Relaxed surfaces of Ac2RaTe3S3 (Pmmn)

Miller indices refer to the conventional cell with roughly a = 4.4 Å, b = 13.2 Å, c = 9.4 Å. A slab's termination, or an adsorbate's site, needn't be the most stable one. Unless it was free, the lattice is the bulk crystal's, which may come from another functional.

A (001) slab (8 Ac, 4 Ra, 12 S and 12 Te atoms), relaxed in r2SCAN+rVV10:
36
Lattice="4.3772 0 0 0 13.2459 0 0 0 34.6922" pbc="T T F"
Te 1.094 3.311 8
Te 3.283 1.173 8.115
Te 3.283 5.45 8.115
Ac 1.094 1.191 10.843
Ac 1.094 5.432 10.843
Ra 1.094 9.934 10.792
S 3.283 7.628 11.349
S 3.283 12.241 11.349
S 3.283 3.311 11.414
S 1.094 0.91 13.843
S 1.094 5.713 13.843
S 1.094 9.934 13.884
Ac 3.283 7.724 14.358
Ac 3.283 12.145 14.358
Ra 3.283 3.311 14.527
Te 3.283 9.934 17.176
Te 1.094 7.708 17.265
Te 1.094 12.161 17.265
Te 3.283 1.085 17.428
Te 3.283 5.538 17.428
Te 1.094 3.311 17.516
Ra 1.094 9.934 20.165
Ac 1.094 1.101 20.335
Ac 1.094 5.522 20.335
S 3.283 3.311 20.808
S 3.283 7.533 20.849
S 3.283 12.336 20.849
S 1.094 1.005 23.344
S 1.094 5.618 23.344
S 1.094 9.934 23.278
Ac 3.283 7.814 23.849
Ac 3.283 12.055 23.849
Ra 3.283 3.311 23.9
Te 1.094 7.796 26.578
Te 1.094 12.072 26.578
Te 3.283 9.934 26.693
